Relaxed surfaces of Ni5Si2 (Cccm)

Miller indices refer to the conventional cell with roughly a = 5.7 Å, b = 11.1 Å, c = 4.9 Å. A slab's termination, or an adsorbate's site, needn't be the most stable one. Unless it was free, the lattice is the bulk crystal's, which may come from another functional.

A (110) slab (20 Ni and 8 Si atoms), relaxed in r2SCAN:
28
Lattice="4.868 0 0 0 6.1905 0 0 0 23.36" pbc="T T F"
Ni 0 2.834 7.161
Si 2.434 3.125 7.311
Ni 2.434 0.862 7.929
Si 0 0.728 8.146
Ni 1.224 4.894 8.132
Ni 3.644 4.894 8.132
Ni 1.211 2.546 9.216
Ni 3.657 2.546 9.216
Si 0 4.373 9.96
Ni 1.213 0.293 10.196
Ni 3.655 0.293 10.196
Ni 2.434 4.323 10.447
Si 2.434 2.035 11.144
Ni 0 2.475 11.352
Ni 0 5.274 12.008
Si 2.434 5.713 12.216
Ni 2.434 3.425 12.913
Ni 1.213 1.265 13.164
Ni 3.655 1.265 13.164
Si 0 3.375 13.4
Ni 1.211 5.203 14.144
Ni 3.657 5.203 14.144
Si 0 0.83 15.214
Ni 1.224 2.854 15.228
Ni 3.644 2.854 15.228
Ni 2.434 0.696 15.431
Si 2.434 4.623 16.049
Ni 0 4.914 16.199

A (110) slab with O added as an adsorbate (40 Ni, 1 O and 16 Si atoms), relaxed in r2SCAN with the first 28 atoms held:
57
Lattice="4.868 6.1905 0 -4.868 6.1905 0 0 0 23.36" pbc="T T F"
Ni 0 2.834 5.911
Ni 0 9.025 5.911
Si -2.434 3.125 6.061
Si 2.434 3.125 6.061
Ni -2.434 7.053 6.679
Ni 2.434 7.053 6.679
Si 0 0.728 6.896
Ni -3.644 4.894 6.882
Ni -1.224 4.894 6.882
Ni 1.224 4.894 6.882
Ni 3.644 4.894 6.882
Si 0 6.918 6.896
Ni -1.211 2.546 7.966
Ni 1.211 2.546 7.966
Ni -1.211 8.736 7.966
Ni 1.211 8.736 7.966
Si 0 4.373 8.71
Si 0 10.564 8.71
Ni -3.655 6.483 8.946
Ni -1.213 6.483 8.946
Ni 1.213 6.483 8.946
Ni 3.655 6.483 8.946
Ni -2.434 4.323 9.197
Ni 2.434 4.323 9.197
Si -2.434 8.226 9.894
Si 2.434 8.226 9.894
Ni 0 2.475 10.102
Ni 0 8.665 10.102
Ni 0.022 5.257 10.773
Ni -0.02 11.48 10.758
Si -2.478 5.723 10.954
Si 2.385 5.701 10.975
Ni -2.517 3.415 11.661
Ni 2.331 3.432 11.663
Ni 1.173 7.426 11.921
Ni 3.627 7.443 11.864
Ni -1.247 7.461 11.882
Ni -3.682 7.469 11.988
Si -0.042 9.569 12.129
Si -0.035 3.363 12.164
Ni -3.715 5.205 12.897
Ni -1.276 5.185 12.851
Ni 3.595 5.182 12.869
Ni 1.148 5.193 12.993
Ni -1.321 2.837 13.926
Ni -1.287 9.034 13.919
Si -0.055 0.82 13.953
Si -0.056 7.004 13.962
Ni 1.146 9.014 13.974
Ni 1.15 2.809 14.052
Ni 2.436 6.885 14.145
Ni -2.426 6.83 14.215
Si -2.545 4.579 14.8
Si 2.501 4.677 14.88
Ni -0.066 11.103 14.945
Ni -0.303 4.944 15.028
O 1.226 4.033 15.715

A (110) slab with O added as an adsorbate (40 Ni, 1 O and 16 Si atoms), relaxed in r2SCAN with the first 28 atoms held:
57
Lattice="4.868 6.1905 0 -4.868 6.1905 0 0 0 23.36" pbc="T T F"
Ni 0 2.834 5.911
Ni 0 9.025 5.911
Si -2.434 3.125 6.061
Si 2.434 3.125 6.061
Ni -2.434 7.053 6.679
Ni 2.434 7.053 6.679
Si 0 0.728 6.896
Ni -3.644 4.894 6.882
Ni -1.224 4.894 6.882
Ni 1.224 4.894 6.882
Ni 3.644 4.894 6.882
Si 0 6.918 6.896
Ni -1.211 2.546 7.966
Ni 1.211 2.546 7.966
Ni -1.211 8.736 7.966
Ni 1.211 8.736 7.966
Si 0 4.373 8.71
Si 0 10.564 8.71
Ni -3.655 6.483 8.946
Ni -1.213 6.483 8.946
Ni 1.213 6.483 8.946
Ni 3.655 6.483 8.946
Ni -2.434 4.323 9.197
Ni 2.434 4.323 9.197
Si -2.434 8.226 9.894
Si 2.434 8.226 9.894
Ni 0 2.475 10.102
Ni 0 8.665 10.102
Ni 0.03 5.268 10.774
Ni -0.034 11.459 10.762
Si -2.43 5.702 10.959
Si 2.413 5.692 10.988
Ni -2.444 3.41 11.67
Ni 2.395 3.427 11.667
Ni -3.658 7.432 11.88
Ni 1.199 7.426 11.898
Ni 3.661 7.433 11.86
Ni -1.222 7.458 11.904
Si -0.012 3.381 12.138
Si -0.012 9.554 12.145
Ni -3.668 5.193 12.869
Ni -1.217 5.2 12.896
Ni 3.642 5.18 12.91
Ni 1.199 5.189 12.998
Si -0.007 0.817 13.945
Ni 1.218 2.814 13.92
Ni -1.226 2.864 13.951
Si -0.02 6.999 13.962
Ni 2.486 6.951 14.044
Ni -1.231 9.034 13.98
Ni 1.213 9.023 13.966
Ni -2.457 6.877 14.154
Si -2.46 4.607 14.786
Si 2.491 4.622 14.898
Ni 0.021 11.072 14.934
Ni -0.156 4.917 15.068
O 1.418 4.761 16.096

A (110) slab with O2H added as an adsorbate (1 H, 40 Ni, 2 O and 16 Si atoms), relaxed in r2SCAN with the first 28 atoms held:
59
Lattice="4.868 6.1905 0 -4.868 6.1905 0 0 0 23.36" pbc="T T F"
Ni 0 2.834 5.911
Ni 0 9.025 5.911
Si -2.434 3.125 6.061
Si 2.434 3.125 6.061
Ni -2.434 7.053 6.679
Ni 2.434 7.053 6.679
Si 0 0.728 6.896
Ni -3.644 4.894 6.882
Ni -1.224 4.894 6.882
Ni 1.224 4.894 6.882
Ni 3.644 4.894 6.882
Si 0 6.918 6.896
Ni -1.211 2.546 7.966
Ni 1.211 2.546 7.966
Ni -1.211 8.736 7.966
Ni 1.211 8.736 7.966
Si 0 4.373 8.71
Si 0 10.564 8.71
Ni -3.655 6.483 8.946
Ni -1.213 6.483 8.946
Ni 1.213 6.483 8.946
Ni 3.655 6.483 8.946
Ni -2.434 4.323 9.197
Ni 2.434 4.323 9.197
Si -2.434 8.226 9.894
Si 2.434 8.226 9.894
Ni 0 2.475 10.102
Ni 0 8.665 10.102
Ni 0.016 5.271 10.773
Ni -0.035 11.452 10.759
Si -2.452 5.7 10.963
Si 2.392 5.696 10.981
Ni -2.504 3.408 11.671
Ni 2.354 3.426 11.661
Ni -3.685 7.43 11.888
Ni 1.177 7.421 11.916
Ni 3.636 7.444 11.853
Ni -1.245 7.463 11.91
Si -0.045 3.379 12.141
Si -0.047 9.55 12.155
Ni -3.705 5.195 12.89
Ni -1.259 5.19 12.887
Ni 3.611 5.186 12.881
Ni 1.157 5.187 12.996
Ni 1.193 2.831 13.936
Si -0.035 0.831 13.95
Ni -1.265 2.858 13.954
Si -0.051 6.999 13.973
Ni -1.272 9.031 13.988
Ni 1.175 9.017 13.988
Ni 2.461 6.918 14.079
Ni -2.484 6.875 14.177
Si -2.512 4.607 14.802
Si 2.405 4.61 14.858
Ni -0.075 11.094 14.936
Ni -0.247 4.932 15.041
O 1.372 4.802 16.257
H 1.563 6.69 16.621
O 1.808 5.915 17.16

A (130) slab (30 Ni and 12 Si atoms), relaxed in r2SCAN:
42
Lattice="4.868 0 0 0 10.1132 0 0 0 22.4945" pbc="T T F"
Si 2.434 10.038 7.048
Ni 0 0.258 7.097
Ni 1.198 8.182 7.393
Ni 3.67 8.182 7.393
Si 0 6.092 7.821
Ni 2.434 1.976 7.99
Si 0 2.217 8.222
Ni 1.234 4.148 8.175
Ni 3.634 4.148 8.175
Ni 2.434 6.272 8.355
Ni 1.218 0.185 9.186
Ni 3.65 0.185 9.186
Ni 0 7.762 9.405
Si 2.434 8.325 9.352
Si 2.434 4.652 10.102
Ni 0 5.114 10.07
Ni 1.21 2.697 10.229
Ni 3.658 2.697 10.229
Si 0 0.743 11.012
Ni 2.434 6.696 11.062
Ni 1.216 8.858 11.247
Ni 3.652 8.858 11.247
Ni 2.434 0.908 11.433
Si 0 6.861 11.483
Ni 1.21 4.907 12.265
Ni 3.658 4.907 12.265
Ni 0 2.49 12.425
Si 2.434 2.952 12.393
Si 2.434 9.392 13.142
Ni 0 9.955 13.09
Ni 1.218 7.419 13.308
Ni 3.65 7.419 13.308
Ni 2.434 1.332 14.139
Ni 1.234 3.456 14.32
Ni 3.634 3.456 14.32
Si 0 5.387 14.273
Ni 2.434 5.627 14.505
Si 0 1.512 14.674
Ni 1.198 9.535 15.102
Ni 3.67 9.535 15.102
Ni 0 7.345 15.398
Si 2.434 7.679 15.447

A (130) slab with O added as an adsorbate (60 Ni, 1 O and 24 Si atoms), relaxed in r2SCAN with the first 44 atoms held:
85
Lattice="9.736 0 0 0 10.1132 0 0 0 22.4945" pbc="T T F"
Ni 0 0.258 5.847
Ni 4.868 0.258 5.847
Si 2.434 10.038 5.798
Si 7.302 10.038 5.798
Ni 1.198 8.182 6.143
Ni 3.67 8.182 6.143
Ni 6.066 8.182 6.143
Ni 8.538 8.182 6.143
Si 0 6.092 6.571
Si 4.868 6.092 6.571
Ni 2.434 1.976 6.74
Ni 7.302 1.976 6.74
Ni 1.234 4.148 6.925
Ni 3.634 4.148 6.925
Ni 6.102 4.148 6.925
Ni 8.502 4.148 6.925
Si 0 2.217 6.972
Si 4.868 2.217 6.972
Ni 2.434 6.272 7.105
Ni 7.302 6.272 7.105
Ni 1.218 0.185 7.936
Ni 3.65 0.185 7.936
Ni 6.086 0.185 7.936
Ni 8.518 0.185 7.936
Si 2.434 8.325 8.102
Si 7.302 8.325 8.102
Ni 0 7.762 8.155
Ni 4.868 7.762 8.155
Ni 0 5.114 8.82
Ni 4.868 5.114 8.82
Si 2.434 4.652 8.852
Si 7.302 4.652 8.852
Ni 1.21 2.697 8.979
Ni 3.658 2.697 8.979
Ni 6.078 2.697 8.979
Ni 8.526 2.697 8.979
Si 0 0.743 9.762
Si 4.868 0.743 9.762
Ni 2.434 6.696 9.812
Ni 7.302 6.696 9.812
Ni 1.216 8.858 9.997
Ni 3.652 8.858 9.997
Ni 6.084 8.858 9.997
Ni 8.52 8.858 9.997
Ni 2.434 0.905 10.18
Ni 7.302 0.91 10.174
Si 4.854 6.858 10.236
Si 0.015 6.865 10.254
Ni 1.215 4.912 11.022
Ni 3.666 4.88 10.99
Ni 6.084 4.908 11.012
Ni 8.53 4.903 11.014
Si 2.426 2.94 11.146
Si 7.305 2.956 11.137
Ni 4.894 2.493 11.169
Ni 9.735 2.489 11.176
Ni 4.85 9.975 11.824
Si 2.402 9.385 11.89
Si 7.283 9.403 11.88
Ni 0.038 9.949 11.855
Ni 6.072 7.419 12.049
Ni 8.482 7.425 12.043
Ni 1.184 7.414 12.14
Ni 3.628 7.445 12.054
Ni 2.354 1.305 12.895
Ni 7.247 1.349 12.867
Si 0 5.406 13.02
Si 4.871 5.365 13.002
Ni 3.624 3.418 13.054
Ni 1.228 3.473 13.07
Ni 6.1 3.467 13.074
Ni 8.497 3.459 13.069
Ni 2.503 5.613 13.206
Ni 7.3 5.643 13.256
Si 4.842 1.509 13.421
Si 9.72 1.514 13.425
Ni 3.642 9.49 13.809
Ni 6.02 9.545 13.84
Ni 8.46 9.585 13.828
Ni 1.141 9.504 13.923
Ni 4.867 7.31 14.147
Ni 9.48 7.321 14.212
Si 7.214 7.693 14.228
Si 2.555 7.563 14.321
O 1.228 8.02 15.216

A (130) slab with O added as an adsorbate (60 Ni, 1 O and 24 Si atoms), relaxed in r2SCAN with the first 44 atoms held:
85
Lattice="9.736 0 0 0 10.1132 0 0 0 22.4945" pbc="T T F"
Ni 0 0.258 5.847
Ni 4.868 0.258 5.847
Si 2.434 10.038 5.798
Si 7.302 10.038 5.798
Ni 1.198 8.182 6.143
Ni 3.67 8.182 6.143
Ni 6.066 8.182 6.143
Ni 8.538 8.182 6.143
Si 0 6.092 6.571
Si 4.868 6.092 6.571
Ni 2.434 1.976 6.74
Ni 7.302 1.976 6.74
Ni 1.234 4.148 6.925
Ni 3.634 4.148 6.925
Ni 6.102 4.148 6.925
Ni 8.502 4.148 6.925
Si 0 2.217 6.972
Si 4.868 2.217 6.972
Ni 2.434 6.272 7.105
Ni 7.302 6.272 7.105
Ni 1.218 0.185 7.936
Ni 3.65 0.185 7.936
Ni 6.086 0.185 7.936
Ni 8.518 0.185 7.936
Si 2.434 8.325 8.102
Si 7.302 8.325 8.102
Ni 0 7.762 8.155
Ni 4.868 7.762 8.155
Ni 0 5.114 8.82
Ni 4.868 5.114 8.82
Si 2.434 4.652 8.852
Si 7.302 4.652 8.852
Ni 1.21 2.697 8.979
Ni 3.658 2.697 8.979
Ni 6.078 2.697 8.979
Ni 8.526 2.697 8.979
Si 0 0.743 9.762
Si 4.868 0.743 9.762
Ni 2.434 6.696 9.812
Ni 7.302 6.696 9.812
Ni 1.216 8.858 9.997
Ni 3.652 8.858 9.997
Ni 6.084 8.858 9.997
Ni 8.52 8.858 9.997
Ni 2.431 0.903 10.175
Ni 7.304 0.903 10.175
Si 0 6.863 10.239
Si 4.868 6.857 10.223
Ni 1.213 4.909 11.002
Ni 3.66 4.902 11.014
Ni 6.076 4.902 11.014
Ni 8.523 4.909 11.002
Si 2.435 2.948 11.133
Si 7.301 2.948 11.133
Ni 0 2.501 11.177
Ni 4.868 2.484 11.167
Ni 4.868 9.946 11.837
Si 2.42 9.381 11.895
Si 7.316 9.381 11.895
Ni 0 10.051 11.868
Ni 3.653 7.412 12.045
Ni 6.083 7.412 12.045
Ni 1.221 7.422 12.07
Ni 8.515 7.422 12.07
Ni 2.388 1.313 12.835
Ni 7.348 1.313 12.835
Si 4.868 5.347 13.022
Si 0 5.375 12.995
Ni 3.632 3.419 13.069
Ni 6.104 3.419 13.069
Ni 1.245 3.469 13.065
Ni 8.491 3.469 13.065
Ni 2.456 5.598 13.231
Ni 7.28 5.598 13.231
Si 4.868 1.491 13.412
Si 0 1.615 13.516
Ni 3.671 9.516 13.842
Ni 6.065 9.516 13.842
Ni 1.204 9.441 13.91
Ni 8.532 9.441 13.91
Ni 4.868 7.311 14.131
Ni 0 7.251 14.167
Si 2.463 7.623 14.188
Si 7.273 7.623 14.188
O 0 0.559 14.808

A (130) slab with O2H added as an adsorbate (1 H, 60 Ni, 2 O and 24 Si atoms), relaxed in r2SCAN with the first 44 atoms held:
87
Lattice="9.736 0 0 0 10.1132 0 0 0 22.4945" pbc="T T F"
Ni 0 0.258 5.847
Ni 4.868 0.258 5.847
Si 2.434 10.038 5.798
Si 7.302 10.038 5.798
Ni 1.198 8.182 6.143
Ni 3.67 8.182 6.143
Ni 6.066 8.182 6.143
Ni 8.538 8.182 6.143
Si 0 6.092 6.571
Si 4.868 6.092 6.571
Ni 2.434 1.976 6.74
Ni 7.302 1.976 6.74
Ni 1.234 4.148 6.925
Ni 3.634 4.148 6.925
Ni 6.102 4.148 6.925
Ni 8.502 4.148 6.925
Si 0 2.217 6.972
Si 4.868 2.217 6.972
Ni 2.434 6.272 7.105
Ni 7.302 6.272 7.105
Ni 1.218 0.185 7.936
Ni 3.65 0.185 7.936
Ni 6.086 0.185 7.936
Ni 8.518 0.185 7.936
Si 2.434 8.325 8.102
Si 7.302 8.325 8.102
Ni 0 7.762 8.155
Ni 4.868 7.762 8.155
Ni 0 5.114 8.82
Ni 4.868 5.114 8.82
Si 2.434 4.652 8.852
Si 7.302 4.652 8.852
Ni 1.21 2.697 8.979
Ni 3.658 2.697 8.979
Ni 6.078 2.697 8.979
Ni 8.526 2.697 8.979
Si 0 0.743 9.762
Si 4.868 0.743 9.762
Ni 2.434 6.696 9.812
Ni 7.302 6.696 9.812
Ni 1.216 8.858 9.997
Ni 3.652 8.858 9.997
Ni 6.084 8.858 9.997
Ni 8.52 8.858 9.997
Ni 2.431 0.909 10.178
Ni 7.306 0.908 10.181
Si 4.867 6.857 10.237
Si 0.014 6.866 10.264
Ni 1.22 4.909 11.015
Ni 3.675 4.867 10.976
Ni 6.087 4.9 11.008
Ni 8.532 4.904 11.011
Si 7.312 2.949 11.145
Ni 0.013 2.493 11.177
Ni 4.889 2.482 11.175
Si 2.435 2.941 11.153
Ni 4.845 9.954 11.841
Ni 9.697 9.976 11.829
Si 2.422 9.405 11.872
Si 7.28 9.4 11.89
Ni 3.647 7.45 12.038
Ni 6.083 7.416 12.064
Ni 8.513 7.448 12.082
Ni 1.209 7.43 12.152
Ni 2.39 1.323 12.908
Ni 7.269 1.335 12.886
Si 0.003 5.41 13.001
Si 4.883 5.372 13.001
Ni 3.643 3.426 13.066
Ni 1.242 3.482 13.079
Ni 6.108 3.454 13.072
Ni 8.508 3.456 13.071
Ni 2.531 5.617 13.153
Ni 7.307 5.627 13.245
Si 4.853 1.491 13.434
Si 9.735 1.515 13.422
Ni 1.162 9.455 13.787
Ni 3.614 9.486 13.846
Ni 8.496 9.548 13.842
Ni 6.022 9.522 13.853
Ni 4.809 7.317 14.143
Si 7.239 7.673 14.227
Ni 9.528 7.294 14.251
Si 2.424 7.596 14.323
H 1.518 5.272 15.594
O 1.3 7.194 15.61
O 1.581 5.919 16.326
